Relaxed crystal structures

Hg7In32WSe24 (P1), relaxed in r2SCAN+rVV10:
{"group": "P1", "cell": {"a": 14.06, "b": 13.167, "c": 13.339, "alpha": 54.18, "beta": 105.04, "gamma": 115.76}, "sites": [["W", "1a", 0.4143, 0.9791, 0.4691], ["Hg", "1a", 0.3414, 0.7981, 0.2061], ["Hg", "1a", 0.9192, 0.9499, -0.002], ["Hg", "1a", 0.8456, 0.8192, 0.802], ["Hg", "1a", 0.8945, 0.4209, 0.0024], ["Hg", "1a", 0.8584, 0.2685, 0.7509], ["Hg", "1a", 0.4203, 0.5644, 0.4798], ["Hg", "1a", 0.3404, 0.3646, 0.2117], ["In", "1a", 0.4083, 0.1057, 0.5695], ["In", "1a", 0.3064, -0.0403, 0.266], ["In", "1a", 0.1284, 0.0365, 0.9516], ["In", "1a", 0.6465, 0.131, 0.8032], ["In", "1a", 0.6568, 0.2893, 0.0412], ["In", "1a", 0.5638, 0.8762, 0.2524], ["In", "1a", 0.4075, 0.3399, 0.7522], ["In", "1a", 0.3363, 0.8766, 0.9632], ["In", "1a", 0.891, 0.1587, 0.0361], ["In", "1a", 0.8898, 0.088, 0.7184], ["In", "1a", 0.6225, 0.0143, 0.5211], ["In", "1a", 0.1419, 0.1792, 0.29], ["In", "1a", 0.2386, 0.3449, 0.5035], ["In", "1a", 0.0489, 0.8944, 0.7033], ["In", "1a", 0.9075, 0.3291, 0.2607], ["In", "1a", 0.8736, 0.8893, 0.5234], ["In", "1a", 0.8829, 0.6105, 0.0559], ["In", "1a", 0.8602, 0.4831, 0.7537], ["In", "1a", 0.6178, 0.5515, 0.4993], ["In", "1a", 0.1344, 0.6578, 0.3029], ["In", "1a", 0.2049, 0.8285, 0.5388], ["In", "1a", 0.0745, 0.3749, 0.7335], ["In", "1a", 0.9003, 0.8567, 0.2547], ["In", "1a", 0.8425, 0.4344, 0.4848], ["In", "1a", 0.3973, 0.7309, 0.524], ["In", "1a", 0.3844, 0.5819, 0.2359], ["In", "1a", 0.1246, 0.5287, 0.9758], ["In", "1a", 0.6539, 0.655, 0.7601], ["In", "1a", 0.7089, 0.7929, 0.0152], ["In", "1a", 0.5556, 0.4406, 0.2622], ["In", "1a", 0.4212, 0.8028, 0.7309], ["In", "1a", 0.3512, 0.3563, 1.0116], ["Se", "1a", 0.1335, 0.8486, 0.9248], ["Se", "1a", 0.6209, 0.9177, 0.7922], ["Se", "1a", 0.6111, 0.707, 0.214], ["Se", "1a", 0.6679, 0.0795, 0.0383], ["Se", "1a", 0.3403, 0.6818, 0.9525], ["Se", "1a", 0.444, 0.1132, 0.7718], ["Se", "1a", 0.6681, 0.8518, 0.4925], ["Se", "1a", 0.1162, 0.9519, 0.3078], ["Se", "1a", 0.0724, 0.6934, 0.72], ["Se", "1a", 0.1986, 0.1055, 0.5365], ["Se", "1a", 0.8334, 0.6774, 0.5015], ["Se", "1a", 0.9332, 0.114, 0.2927], ["Se", "1a", 0.6155, 0.3421, 0.4969], ["Se", "1a", 0.1094, 0.4422, 0.3093], ["Se", "1a", 0.1149, 0.2145, 0.7021], ["Se", "1a", 0.1655, 0.6035, 0.5375], ["Se", "1a", 0.8125, 0.2055, 0.4745], ["Se", "1a", 0.9361, 0.6525, 0.2517], ["Se", "1a", 0.1483, 0.3445, 0.9446], ["Se", "1a", 0.6365, 0.4371, 0.7692], ["Se", "1a", 0.495, 0.1857, 0.2843], ["Se", "1a", 0.6642, 0.5477, 0.0685], ["Se", "1a", 0.3294, 0.1354, 1.0142], ["Se", "1a", 0.4447, 0.5751, 0.7879]]}

Hg7In32TcSe24 (P1), relaxed in r2SCAN+rVV10:
{"group": "P1", "cell": {"a": 14.217, "b": 13.175, "c": 13.455, "alpha": 52.2, "beta": 105.34, "gamma": 116.68}, "sites": [["Tc", "1a", 0.399, 0.9954, 0.4612], ["Hg", "1a", 0.3309, 0.8274, 0.1913], ["Hg", "1a", 0.8843, 0.8971, -0.0054], ["Hg", "1a", 0.8239, 0.7753, 0.8283], ["Hg", "1a", 0.9102, 0.4338, -0.013], ["Hg", "1a", 0.8471, 0.2417, 0.7598], ["Hg", "1a", 0.4063, 0.5709, 0.4819], ["Hg", "1a", 0.3345, 0.238, 0.2611], ["In", "1a", 0.3454, 0.0667, 0.5757], ["In", "1a", 0.3746, 0.0439, 0.2328], ["In", "1a", 0.1029, 0.0047, 0.9549], ["In", "1a", 0.6276, 0.129, 0.7674], ["In", "1a", 0.6985, 0.2985, -0.0206], ["In", "1a", 0.5476, 0.9217, 0.2286], ["In", "1a", 0.3893, 0.3169, 0.743], ["In", "1a", 0.3189, 0.8479, 0.9729], ["In", "1a", 0.8763, 0.1251, 0.0309], ["In", "1a", 0.87, 0.0628, 0.7161], ["In", "1a", 0.5981, 0.0243, 0.4588], ["In", "1a", 0.1192, 0.1879, 0.2499], ["In", "1a", 0.2243, 0.3502, 0.4865], ["In", "1a", 0.02, 0.879, 0.707], ["In", "1a", 0.9059, 0.3321, 0.2593], ["In", "1a", 0.8569, 0.8998, 0.5071], ["In", "1a", 0.8292, 0.5565, 0.0811], ["In", "1a", 0.8661, 0.4927, 0.7181], ["In", "1a", 0.6002, 0.5654, 0.4746], ["In", "1a", 0.122, 0.6781, 0.2747], ["In", "1a", 0.1898, 0.8523, 0.4861], ["In", "1a", 0.0634, 0.362, 0.7322], ["In", "1a", 0.8834, 0.8442, 0.2426], ["In", "1a", 0.8389, 0.4167, 0.4899], ["In", "1a", 0.3665, 0.7474, 0.4995], ["In", "1a", 0.3941, 0.4624, 0.2905], ["In", "1a", 0.119, 0.5447, 0.933], ["In", "1a", 0.631, 0.6555, 0.7462], ["In", "1a", 0.6682, 0.7451, 0.0473], ["In", "1a", 0.5418, 0.2668, 0.3548], ["In", "1a", 0.4173, 0.8135, 0.7132], ["In", "1a", 0.3395, 0.3715, 1.0016], ["Se", "1a", 0.1148, 0.8223, 0.9264], ["Se", "1a", 0.6044, 0.892, 0.8066], ["Se", "1a", 0.562, 0.7031, 0.2119], ["Se", "1a", 0.6537, 0.0587, 0.0177], ["Se", "1a", 0.323, 0.6662, 0.9432], ["Se", "1a", 0.4222, 0.0985, 0.7629], ["Se", "1a", 0.6463, 0.8411, 0.4752], ["Se", "1a", 0.0888, 0.9518, 0.2726], ["Se", "1a", 0.063, 0.7094, 0.6861], ["Se", "1a", 0.1619, 0.1008, 0.5247], ["Se", "1a", 0.8128, 0.6881, 0.4814], ["Se", "1a", 0.9102, 0.1252, 0.2637], ["Se", "1a", 0.6236, 0.3538, 0.5007], ["Se", "1a", 0.1073, 0.4587, 0.2842], ["Se", "1a", 0.0987, 0.2063, 0.6949], ["Se", "1a", 0.146, 0.6035, 0.5213], ["Se", "1a", 0.7983, 0.1903, 0.4712], ["Se", "1a", 0.9152, 0.6349, 0.2519], ["Se", "1a", 0.1327, 0.3353, 0.9473], ["Se", "1a", 0.6089, 0.4285, 0.7638], ["Se", "1a", 0.594, 0.1784, 0.1817], ["Se", "1a", 0.6226, 0.486, 0.1223], ["Se", "1a", 0.3077, 0.143, 0.9916], ["Se", "1a", 0.4209, 0.5763, 0.7681]]}

Hg7In32CrSe24 (P1), relaxed in r2SCAN+rVV10:
{"group": "P1", "cell": {"a": 14.697, "b": 12.896, "c": 12.068, "alpha": 63.62, "beta": 102.86, "gamma": 118.76}, "sites": [["Cr", "1a", 0.3941, 0.928, 0.4883], ["Hg", "1a", 0.3285, 0.7912, 0.2372], ["Hg", "1a", 0.9016, 0.9857, 0.0039], ["Hg", "1a", 0.8294, 0.8087, 0.7429], ["Hg", "1a", 0.8926, 0.4296, 0.0025], ["Hg", "1a", 0.8269, 0.2828, 0.7358], ["Hg", "1a", 0.403, 0.4873, 0.4988], ["Hg", "1a", 0.3391, 0.3316, 0.269], ["In", "1a", 0.3793, 0.1335, 0.4863], ["In", "1a", 0.3348, 0.0233, 0.2393], ["In", "1a", 0.104, 0.0592, 0.9612], ["In", "1a", 0.6194, 0.1229, 0.788], ["In", "1a", 0.6785, 0.3103, 0.015], ["In", "1a", 0.5397, 0.8801, 0.226], ["In", "1a", 0.3849, 0.2841, 0.7546], ["In", "1a", 0.3312, 0.9331, 0.9725], ["In", "1a", 0.8813, 0.1958, 0.006], ["In", "1a", 0.8447, 0.0463, 0.7285], ["In", "1a", 0.6045, 0.0627, 0.4663], ["In", "1a", 0.132, 0.1383, 0.2892], ["In", "1a", 0.197, 0.3158, 0.5142], ["In", "1a", 0.0398, 0.8937, 0.7186], ["In", "1a", 0.8885, 0.2768, 0.2638], ["In", "1a", 0.8293, 0.9086, 0.4827], ["In", "1a", 0.8822, 0.651, -0.0151], ["In", "1a", 0.8288, 0.5222, 0.7166], ["In", "1a", 0.6023, 0.5602, 0.4478], ["In", "1a", 0.1225, 0.6234, 0.2962], ["In", "1a", 0.19, 0.8146, 0.5294], ["In", "1a", 0.0377, 0.3679, 0.7231], ["In", "1a", 0.903, 0.7913, 0.2407], ["In", "1a", 0.8323, 0.4415, 0.4764], ["In", "1a", 0.3789, 0.6899, 0.5126], ["In", "1a", 0.3324, 0.5689, 0.2156], ["In", "1a", 0.1001, 0.5609, 0.9409], ["In", "1a", 0.6245, 0.6305, 0.7968], ["In", "1a", 0.6936, 0.8203, 0.0201], ["In", "1a", 0.5392, 0.3913, 0.2182], ["In", "1a", 0.3988, 0.7849, 0.7393], ["In", "1a", 0.3291, 0.4121, 1.0067], ["Se", "1a", 0.1206, 0.8672, 0.944], ["Se", "1a", 0.6016, 0.8991, 0.8004], ["Se", "1a", 0.5653, 0.6983, 0.2018], ["Se", "1a", 0.6524, 0.0787, 0.0344], ["Se", "1a", 0.3034, 0.7065, 0.9553], ["Se", "1a", 0.4238, 0.09, 0.7414], ["Se", "1a", 0.6332, 0.877, 0.4388], ["Se", "1a", 0.1072, 0.9095, 0.2997], ["Se", "1a", 0.0514, 0.6986, 0.7017], ["Se", "1a", 0.1733, 0.0827, 0.5421], ["Se", "1a", 0.8076, 0.6916, 0.4676], ["Se", "1a", 0.9265, 0.0755, 0.2682], ["Se", "1a", 0.6228, 0.3662, 0.4431], ["Se", "1a", 0.0979, 0.3996, 0.3024], ["Se", "1a", 0.0752, 0.1924, 0.7076], ["Se", "1a", 0.1529, 0.5756, 0.5414], ["Se", "1a", 0.8086, 0.2011, 0.4887], ["Se", "1a", 0.9237, 0.585, 0.2463], ["Se", "1a", 0.1276, 0.3681, 0.9391], ["Se", "1a", 0.5978, 0.4075, 0.7953], ["Se", "1a", 0.5619, 0.2025, 0.2062], ["Se", "1a", 0.6742, 0.5893, 0.0433], ["Se", "1a", 0.3056, 0.1814, 1.0045], ["Se", "1a", 0.42, 0.5639, 0.781]]}

HgIn4Se3 (Pmn21), relaxed in HSEsol:
{"group": "Pmn2_1", "cell": {"a": 9.093, "b": 8.034, "c": 6.973}, "sites": [["Hg", "2a", 0, 0.1398, 0], ["In", "2a", 0, 0.1557, 0.4004], ["In", "2a", 0, 0.8132, 0.9322], ["In", "4b", 0.2382, 0.3306, 0.9385], ["Se", "2a", 0, 0.7908, 0.5456], ["Se", "4b", 0.2451, 0.6506, 0.045]]}

AgHg7In32Se24 (P1), relaxed in r2SCAN+rVV10:
{"group": "P1", "cell": {"a": 12.998, "b": 12.898, "c": 14.063, "alpha": 67.21, "beta": 103.78, "gamma": 124.25}, "sites": [["Ag", "1a", 0.4906, 0.9252, 0.5963], ["Hg", "1a", 0.2587, 0.7955, 0.1755], ["Hg", "1a", 0.9917, 0.9383, 0.0965], ["Hg", "1a", 0.7671, 0.7828, 0.6588], ["Hg", "1a", 0.9829, 0.441, 0.0964], ["Hg", "1a", 0.7524, 0.3262, 0.6615], ["Hg", "1a", 0.4897, 0.4501, 0.5972], ["Hg", "1a", 0.2519, 0.2968, 0.1727], ["In", "1a", 0.4857, 0.1372, 0.5992], ["In", "1a", 0.2734, 0.0758, 0.1601], ["In", "1a", 0.0525, 0.0377, 0.8929], ["In", "1a", 0.7096, 0.1705, 0.8641], ["In", "1a", 0.7078, 0.3426, 0.1208], ["In", "1a", 0.5454, 0.9211, 0.1377], ["In", "1a", 0.4824, 0.3151, 0.8044], ["In", "1a", 0.293, 0.8929, 0.9667], ["In", "1a", 0.9693, 0.1534, 0.0961], ["In", "1a", 0.735, -0.0114, 0.6453], ["In", "1a", 0.5294, -0.0077, 0.3961], ["In", "1a", 0.1976, 0.1348, 0.3746], ["In", "1a", 0.2263, 0.3155, 0.5995], ["In", "1a", 0.0269, 0.8881, 0.6633], ["In", "1a", 0.9584, 0.2873, 0.3013], ["In", "1a", 0.766, 0.8645, 0.4481], ["In", "1a", 0.9713, 0.6695, 0.0868], ["In", "1a", 0.7582, 0.5521, 0.6588], ["In", "1a", 0.5439, 0.5074, 0.3993], ["In", "1a", 0.1848, 0.6225, 0.3706], ["In", "1a", 0.2399, 0.7947, 0.591], ["In", "1a", -0.014, 0.3509, 0.6795], ["In", "1a", 0.9677, 0.7859, 0.2993], ["In", "1a", 0.7699, 0.3691, 0.4577], ["In", "1a", 0.4718, 0.6795, 0.5945], ["In", "1a", 0.2642, 0.5469, 0.166], ["In", "1a", 0.0609, 0.5461, 0.8961], ["In", "1a", 0.7021, 0.6577, 0.8611], ["In", "1a", 0.7167, 0.8495, 0.0979], ["In", "1a", 0.5377, 0.4196, 0.1515], ["In", "1a", 0.4737, 0.817, 0.8011], ["In", "1a", 0.2904, 0.3928, 0.9634], ["Se", "1a", 0.073, 0.8502, 0.8709], ["Se", "1a", 0.7, 0.9502, 0.8827], ["Se", "1a", 0.5043, 0.5932, 0.199], ["Se", "1a", 0.7632, 0.1761, 0.0556], ["Se", "1a", 0.3074, 0.7028, 0.9407], ["Se", "1a", 0.4611, 0.0859, 0.8288], ["Se", "1a", 0.5498, 0.8135, 0.3537], ["Se", "1a", 0.1863, 0.9095, 0.3939], ["Se", "1a", 0.0307, 0.658, 0.6951], ["Se", "1a", 0.2488, 0.1126, 0.5735], ["Se", "1a", 0.7923, 0.6798, 0.4283], ["Se", "1a", 0.9502, 0.0637, 0.3271], ["Se", "1a", 0.5447, 0.3103, 0.3723], ["Se", "1a", 0.1825, 0.405, 0.3903], ["Se", "1a", -0.0046, 0.1354, 0.6934], ["Se", "1a", 0.2017, 0.5716, 0.5734], ["Se", "1a", 0.782, 0.1758, 0.4342], ["Se", "1a", 0.9415, 0.5553, 0.321], ["Se", "1a", 0.0653, 0.3447, 0.8777], ["Se", "1a", 0.6947, 0.4328, 0.9048], ["Se", "1a", 0.4947, 0.085, 0.1942], ["Se", "1a", 0.7528, 0.6743, 0.0486], ["Se", "1a", 0.2999, 0.2043, 0.93], ["Se", "1a", 0.4586, 0.5878, 0.8268]]}

Hg7In32MoSe24 (P1), relaxed in r2SCAN+rVV10:
{"group": "P1", "cell": {"a": 13.434, "b": 13.063, "c": 14.259, "alpha": 64.04, "beta": 103.39, "gamma": 128.03}, "sites": [["Mo", "1a", 0.5833, 1.0622, 0.5607], ["Hg", "1a", 0.2739, 0.8041, 0.1568], ["Hg", "1a", 0.9715, 0.9065, 0.0939], ["Hg", "1a", 0.7793, 0.715, 0.6818], ["Hg", "1a", 0.9733, 0.4502, 0.1025], ["Hg", "1a", 0.8097, 0.2491, 0.6372], ["Hg", "1a", 0.4521, 0.3632, 0.6015], ["Hg", "1a", 0.1985, 0.1909, 0.1605], ["In", "1a", 0.5483, 0.2072, 0.6403], ["In", "1a", 0.2673, 0.045, 0.1247], ["In", "1a", 0.0673, 0.0901, 0.8897], ["In", "1a", 0.7865, 0.2733, 0.8869], ["In", "1a", 0.7322, 0.3948, 0.0979], ["In", "1a", 0.5241, 0.9036, 0.2179], ["In", "1a", 0.5306, 0.4347, 0.7759], ["In", "1a", 0.3125, 0.9689, 0.9435], ["In", "1a", 1.0085, 0.2331, 0.1543], ["In", "1a", 0.7591, -0.0106, 0.6409], ["In", "1a", 0.4643, 0.0872, 0.3724], ["In", "1a", 0.2098, 0.1938, 0.3674], ["In", "1a", 0.2486, 0.3737, 0.5815], ["In", "1a", 0.0333, 0.9298, 0.6733], ["In", "1a", 0.9563, 0.3382, 0.322], ["In", "1a", 0.7679, 0.9083, 0.4814], ["In", "1a", 1.0056, 0.6978, 0.1139], ["In", "1a", 0.7737, 0.5044, 0.6532], ["In", "1a", 0.5162, 0.5259, 0.389], ["In", "1a", 0.1928, 0.7001, 0.3633], ["In", "1a", 0.3148, 0.9133, 0.5915], ["In", "1a", 0.0282, 0.4307, 0.7053], ["In", "1a", 0.9668, 0.83, 0.3085], ["In", "1a", 0.701, 0.3576, 0.4268], ["In", "1a", 0.4676, 0.7902, 0.5735], ["In", "1a", 0.2645, 0.5772, 0.1499], ["In", "1a", 0.0735, 0.6017, 0.8959], ["In", "1a", 0.7284, 0.7484, 0.8491], ["In", "1a", 0.7626, 0.9064, 0.0867], ["In", "1a", 0.4815, 0.4856, 0.1128], ["In", "1a", 0.5229, 0.9149, 0.7785], ["In", "1a", 0.3193, 0.4774, 0.9404], ["Se", "1a", 0.0871, 0.8289, 0.8733], ["Se", "1a", 0.7251, 0.9418, 0.8813], ["Se", "1a", 0.5254, 0.674, 0.1812], ["Se", "1a", 0.7538, 0.0992, 0.1052], ["Se", "1a", 0.3253, 0.6935, 0.9188], ["Se", "1a", 0.5233, 0.0773, 0.8533], ["Se", "1a", 0.5323, 0.7464, 0.4286], ["Se", "1a", 0.1989, 0.8912, 0.4015], ["Se", "1a", 0.0799, 0.6719, 0.6897], ["Se", "1a", 0.258, 0.0891, 0.5763], ["Se", "1a", 0.7633, 0.5994, 0.4308], ["Se", "1a", 0.9403, -0.0005, 0.3518], ["Se", "1a", 0.4949, 0.3341, 0.3068], ["Se", "1a", 0.1788, 0.3786, 0.3879], ["Se", "1a", 0.0234, 0.132, 0.6859], ["Se", "1a", 0.225, 0.5716, 0.5657], ["Se", "1a", 0.7287, 0.1178, 0.4096], ["Se", "1a", 0.9398, 0.5188, 0.3458], ["Se", "1a", 0.0858, 0.31, 0.8954], ["Se", "1a", 0.707, 0.4204, 0.9005], ["Se", "1a", 0.5124, 0.1358, 0.1832], ["Se", "1a", 0.7157, 0.6094, 0.0559], ["Se", "1a", 0.3211, 0.1963, 0.903], ["Se", "1a", 0.4726, 0.5995, 0.7793]]}

Hg7In32IrSe24 (P1), relaxed in r2SCAN+rVV10:
{"group": "P1", "cell": {"a": 14.13, "b": 13.038, "c": 13.181, "alpha": 55.15, "beta": 103.49, "gamma": 114.79}, "sites": [["Ir", "1a", 0.3955, 0.9242, 0.509], ["Hg", "1a", 0.3327, 0.7971, 0.2241], ["Hg", "1a", 0.9074, 0.9523, 0.0066], ["Hg", "1a", 0.8369, 0.8287, 0.7421], ["Hg", "1a", 0.9025, 0.4292, 0.0093], ["Hg", "1a", 0.8346, 0.2695, 0.7381], ["Hg", "1a", 0.4059, 0.5213, 0.5036], ["Hg", "1a", 0.3284, 0.3428, 0.2276], ["In", "1a", 0.4064, 0.1118, 0.5335], ["In", "1a", 0.3563, 0.0012, 0.275], ["In", "1a", 0.1138, 0.0286, 0.9586], ["In", "1a", 0.6264, 0.1313, 0.7946], ["In", "1a", 0.6895, 0.3035, 0.0237], ["In", "1a", 0.5465, 0.8849, 0.2299], ["In", "1a", 0.4064, 0.3172, 0.7651], ["In", "1a", 0.3409, 0.8768, 0.9738], ["In", "1a", 0.8967, 0.1634, 0.0344], ["In", "1a", 0.8558, 0.056, 0.7396], ["In", "1a", 0.5949, 0.0306, 0.4586], ["In", "1a", 0.1321, 0.1562, 0.301], ["In", "1a", 0.2167, 0.324, 0.515], ["In", "1a", 0.0476, 0.9018, 0.7162], ["In", "1a", 0.8997, 0.3093, 0.269], ["In", "1a", 0.835, 0.8621, 0.5081], ["In", "1a", 0.9044, 0.6473, 0.0201], ["In", "1a", 0.8467, 0.4835, 0.7525], ["In", "1a", 0.5992, 0.5404, 0.4591], ["In", "1a", 0.1271, 0.6481, 0.2964], ["In", "1a", 0.1949, 0.8106, 0.5351], ["In", "1a", 0.0471, 0.3655, 0.7199], ["In", "1a", 0.9094, 0.8389, 0.2647], ["In", "1a", 0.8272, 0.4083, 0.4724], ["In", "1a", 0.3964, 0.7106, 0.5312], ["In", "1a", 0.3545, 0.5618, 0.2461], ["In", "1a", 0.1066, 0.5362, 0.9375], ["In", "1a", 0.6383, 0.6434, 0.804], ["In", "1a", 0.6991, 0.8021, 0.0224], ["In", "1a", 0.5353, 0.3882, 0.2217], ["In", "1a", 0.4083, 0.7867, 0.748], ["In", "1a", 0.3258, 0.3406, 1.0146], ["Se", "1a", 0.1326, 0.8426, 0.9376], ["Se", "1a", 0.6003, 0.9052, 0.8121], ["Se", "1a", 0.5791, 0.7058, 0.2072], ["Se", "1a", 0.6639, 0.0824, 0.0336], ["Se", "1a", 0.3071, 0.6581, 0.9599], ["Se", "1a", 0.4289, 0.1116, 0.7497], ["Se", "1a", 0.6391, 0.8552, 0.4402], ["Se", "1a", 0.115, 0.9384, 0.3096], ["Se", "1a", 0.0514, 0.7015, 0.7014], ["Se", "1a", 0.1869, 0.0919, 0.5396], ["Se", "1a", 0.8102, 0.6499, 0.4916], ["Se", "1a", 0.9281, 0.0996, 0.2897], ["Se", "1a", 0.6097, 0.3429, 0.4446], ["Se", "1a", 0.0988, 0.4221, 0.3143], ["Se", "1a", 0.0895, 0.1917, 0.7086], ["Se", "1a", 0.1551, 0.5864, 0.5336], ["Se", "1a", 0.7966, 0.1671, 0.4808], ["Se", "1a", 0.9307, 0.6372, 0.2441], ["Se", "1a", 0.1313, 0.3439, 0.9293], ["Se", "1a", 0.6268, 0.4359, 0.7934], ["Se", "1a", 0.563, 0.2036, 0.2017], ["Se", "1a", 0.6777, 0.5737, 0.0498], ["Se", "1a", 0.3144, 0.1238, 1.0164], ["Se", "1a", 0.4333, 0.5643, 0.8005]]}

Hg7AuIn32Se24 (P1), relaxed in r2SCAN+rVV10:
{"group": "P1", "cell": {"a": 14.646, "b": 12.767, "c": 12.284, "alpha": 63.29, "beta": 102.74, "gamma": 118.57}, "sites": [["Au", "1a", 0.3973, 0.9361, 0.5061], ["Hg", "1a", 0.3231, 0.7806, 0.2314], ["Hg", "1a", 0.9084, 0.9855, 0.0097], ["Hg", "1a", 0.8324, 0.807, 0.7381], ["Hg", "1a", 0.897, 0.4392, 0.0007], ["Hg", "1a", 0.8285, 0.2923, 0.7369], ["Hg", "1a", 0.404, 0.4858, 0.5017], ["Hg", "1a", 0.3355, 0.3199, 0.2541], ["In", "1a", 0.3923, 0.1541, 0.4879], ["In", "1a", 0.3438, 0.0061, 0.2539], ["In", "1a", 0.1103, 0.0647, 0.9592], ["In", "1a", 0.6224, 0.1315, 0.7935], ["In", "1a", 0.6834, 0.313, 0.0215], ["In", "1a", 0.5355, 0.88, 0.216], ["In", "1a", 0.3836, 0.288, 0.7627], ["In", "1a", 0.3379, 0.9438, 0.9713], ["In", "1a", 0.8928, 0.209, -0.0012], ["In", "1a", 0.8386, 0.0415, 0.7335], ["In", "1a", 0.5997, 0.0602, 0.4543], ["In", "1a", 0.1313, 0.1341, 0.2972], ["In", "1a", 0.197, 0.3161, 0.5212], ["In", "1a", 0.0432, 0.8955, 0.7209], ["In", "1a", 0.8805, 0.2787, 0.2667], ["In", "1a", 0.8401, 0.9346, 0.4766], ["In", "1a", 0.8943, 0.666, -0.0057], ["In", "1a", 0.829, 0.5389, 0.7214], ["In", "1a", 0.607, 0.5761, 0.446], ["In", "1a", 0.1205, 0.6146, 0.3033], ["In", "1a", 0.1925, 0.8081, 0.5317], ["In", "1a", 0.0374, 0.3728, 0.7181], ["In", "1a", 0.9081, 0.7961, 0.2492], ["In", "1a", 0.8283, 0.4423, 0.4835], ["In", "1a", 0.3991, 0.7149, 0.505], ["In", "1a", 0.3287, 0.5558, 0.2181], ["In", "1a", 0.1052, 0.5655, 0.9407], ["In", "1a", 0.6281, 0.6323, 0.7992], ["In", "1a", 0.6992, 0.8249, 0.025], ["In", "1a", 0.5424, 0.4022, 0.2162], ["In", "1a", 0.4044, 0.7921, 0.7498], ["In", "1a", 0.3309, 0.4146, 0.9959], ["Se", "1a", 0.1258, 0.87, 0.9432], ["Se", "1a", 0.6057, 0.9045, 0.8085], ["Se", "1a", 0.5656, 0.6954, 0.2017], ["Se", "1a", 0.6572, 0.0812, 0.036], ["Se", "1a", 0.308, 0.7078, 0.9605], ["Se", "1a", 0.427, 0.0959, 0.7404], ["Se", "1a", 0.6341, 0.8842, 0.4224], ["Se", "1a", 0.1145, 0.9063, 0.311], ["Se", "1a", 0.0602, 0.7001, 0.7039], ["Se", "1a", 0.1755, 0.0842, 0.5427], ["Se", "1a", 0.8111, 0.7015, 0.47], ["Se", "1a", 0.9312, 0.0783, 0.2507], ["Se", "1a", 0.6205, 0.3745, 0.4406], ["Se", "1a", 0.0933, 0.3875, 0.3136], ["Se", "1a", 0.0745, 0.1907, 0.7109], ["Se", "1a", 0.1627, 0.576, 0.5412], ["Se", "1a", 0.7983, 0.1962, 0.4961], ["Se", "1a", 0.9236, 0.5792, 0.2595], ["Se", "1a", 0.1289, 0.3723, 0.9305], ["Se", "1a", 0.5966, 0.4031, 0.8061], ["Se", "1a", 0.563, 0.2054, 0.2094], ["Se", "1a", 0.6771, 0.5932, 0.0405], ["Se", "1a", 0.3111, 0.1761, 1.0112], ["Se", "1a", 0.4255, 0.5758, 0.7721]]}

Hg7PtIn32Se24 (P1), relaxed in r2SCAN+rVV10:
{"group": "P1", "cell": {"a": 14.134, "b": 12.95, "c": 13.154, "alpha": 55.66, "beta": 103.2, "gamma": 114.61}, "sites": [["Pt", "1a", 0.3977, 0.921, 0.51], ["Hg", "1a", 0.3344, 0.7914, 0.2256], ["Hg", "1a", 0.9086, 0.9517, 0.0088], ["Hg", "1a", 0.8371, 0.8241, 0.7431], ["Hg", "1a", 0.9021, 0.4298, 0.0092], ["Hg", "1a", 0.8369, 0.2701, 0.7396], ["Hg", "1a", 0.4082, 0.505, 0.5036], ["Hg", "1a", 0.3338, 0.3297, 0.241], ["In", "1a", 0.402, 0.1251, 0.5133], ["In", "1a", 0.3583, -0.0052, 0.2728], ["In", "1a", 0.1149, 0.0284, 0.9599], ["In", "1a", 0.6268, 0.1345, 0.788], ["In", "1a", 0.6896, 0.3016, 0.0231], ["In", "1a", 0.5478, 0.884, 0.226], ["In", "1a", 0.4049, 0.3105, 0.7662], ["In", "1a", 0.3446, 0.884, 0.9713], ["In", "1a", 0.8985, 0.1705, 0.0286], ["In", "1a", 0.8567, 0.0533, 0.7429], ["In", "1a", 0.5987, 0.0294, 0.4585], ["In", "1a", 0.1331, 0.1545, 0.3025], ["In", "1a", 0.2133, 0.3191, 0.5163], ["In", "1a", 0.0484, 0.9003, 0.7229], ["In", "1a", 0.8974, 0.3087, 0.2691], ["In", "1a", 0.8359, 0.8677, 0.5054], ["In", "1a", 0.9044, 0.6476, 0.02], ["In", "1a", 0.8445, 0.4875, 0.7489], ["In", "1a", 0.6045, 0.5426, 0.4537], ["In", "1a", 0.1284, 0.6463, 0.2936], ["In", "1a", 0.1956, 0.8042, 0.538], ["In", "1a", 0.0492, 0.3658, 0.7222], ["In", "1a", 0.9152, 0.8424, 0.2645], ["In", "1a", 0.8349, 0.4085, 0.4736], ["In", "1a", 0.3985, 0.7028, 0.5278], ["In", "1a", 0.3508, 0.5588, 0.2417], ["In", "1a", 0.1063, 0.5372, 0.9376], ["In", "1a", 0.6375, 0.6421, 0.8024], ["In", "1a", 0.7007, 0.8017, 0.0217], ["In", "1a", 0.541, 0.3867, 0.2252], ["In", "1a", 0.4101, 0.7888, 0.7503], ["In", "1a", 0.3291, 0.3482, 1.0147], ["Se", "1a", 0.1348, 0.8393, 0.9436], ["Se", "1a", 0.6027, 0.9051, 0.8094], ["Se", "1a", 0.5776, 0.7013, 0.205], ["Se", "1a", 0.6629, 0.0803, 0.0296], ["Se", "1a", 0.3072, 0.6612, 0.9588], ["Se", "1a", 0.4286, 0.1102, 0.743], ["Se", "1a", 0.6374, 0.8524, 0.437], ["Se", "1a", 0.1224, 0.936, 0.3123], ["Se", "1a", 0.0535, 0.701, 0.7017], ["Se", "1a", 0.1844, 0.0857, 0.5425], ["Se", "1a", 0.8111, 0.6533, 0.4871], ["Se", "1a", 0.93, 0.0996, 0.2851], ["Se", "1a", 0.6181, 0.3421, 0.446], ["Se", "1a", 0.0993, 0.4163, 0.3161], ["Se", "1a", 0.0892, 0.1882, 0.7103], ["Se", "1a", 0.1597, 0.5835, 0.5338], ["Se", "1a", 0.7983, 0.1582, 0.4867], ["Se", "1a", 0.933, 0.6366, 0.2433], ["Se", "1a", 0.1334, 0.3434, 0.9327], ["Se", "1a", 0.622, 0.43, 0.7951], ["Se", "1a", 0.5634, 0.1979, 0.2057], ["Se", "1a", 0.6769, 0.5713, 0.0478], ["Se", "1a", 0.3156, 0.1292, 1.013], ["Se", "1a", 0.4321, 0.5683, 0.795]]}
